Relaxed point defects in SnIn8Hg2S13Se3 (Cm)

Each is one defect in a periodic cell, named by the atoms that it adds and removes. Nearby atoms may have rearranged, and its site needn't be the most stable one. Unless it was free, the lattice is the bulk crystal's, which may come from another functional.

One interstitial Ag atom (AgHg6In24S39Se9Sn3), relaxed in r2SCAN+rVV10 with the lattice free:
82
Lattice="-4.4415 0 12.5561 -2.1988 11.5574 25.1196 2.1988 11.5574 -25.1196" pbc="T T T"
S 1.014 9.526 -17.233
S 0.988 13.616 -17.233
S -0.113 11.601 -14.106
Hg -0.051 7.724 -11.818
Hg 0.011 15.459 -11.816
S -1.236 9.833 -10.949
S -1.2 13.36 -10.925
In 0.074 11.567 -9.489
S -2.222 11.607 -8.014
Hg -0.021 7.724 -7.06
Hg -0.016 15.397 -7.047
In -2.242 11.578 -5.519
S 0.129 3.853 -4.686
S 0.129 11.595 -4.686
S 0.128 19.281 -4.644
S -0.049 7.724 -4.533
S -0.003 15.401 -4.522
In -2.188 15.343 -3.084
In -2.19 7.724 -3.029
Se -1.076 17.261 -1.569
Se -1.194 5.747 -1.509
Se -1.194 9.7 -1.509
Se -1.146 13.429 -1.499
Sn -0.109 7.724 -0.071
Se -2.224 3.876 1.505
Se -2.224 11.571 1.505
S -2.026 15.431 1.632
S -2.08 7.724 1.652
Se -2.225 19.281 1.714
In -1.155 2.019 3.069
In -1.143 5.73 3.067
In -1.143 9.718 3.067
In -1.155 13.428 3.069
In -1.115 17.347 3.164
In -1.115 21.215 3.164
S -3.258 5.666 4.633
S -3.258 9.781 4.633
S -3.251 13.347 4.642
S -3.275 17.479 4.663
In -2.221 3.898 6.23
In -2.221 11.55 6.23
In -2.276 19.281 6.247
S -1.199 5.674 7.914
S -1.199 9.773 7.914
S -1.211 13.389 7.886
S -1.185 17.479 7.887
In -3.454 5.806 9.471
In -3.454 9.641 9.471
In -3.294 17.25 9.486
In -3.294 21.312 9.486
In -3.37 1.888 9.552
In -3.37 13.56 9.552
S -2.22 3.892 10.738
S -2.22 11.556 10.738
S -2.248 19.281 10.737
S -2.504 7.724 10.928
S -2.312 15.404 11.014
Sn -4.401 0.098 12.492
Sn -4.401 15.349 12.492
Hg -2.188 11.546 13.304
S -3.422 5.989 14.157
S -3.422 9.459 14.157
S -3.399 13.645 14.195
S -3.435 17.172 14.17
In -2.125 15.438 15.63
In -2.215 7.724 15.713
S -4.469 7.724 17.107
S -4.421 15.398 17.105
S -4.599 3.875 17.198
S -4.599 11.573 17.198
S -4.619 19.281 17.234
Hg -2.214 11.608 18.072
In -4.441 7.724 19.614
In -4.441 15.426 19.601
S -2.202 11.604 20.597
In -4.387 11.662 22.036
Se -3.275 9.744 23.55
Se -3.344 13.576 23.621
Ag -4.685 7.724 24.286
S -4.225 11.574 26.752
S -5.474 9.526 29.782
S -5.45 13.658 29.762
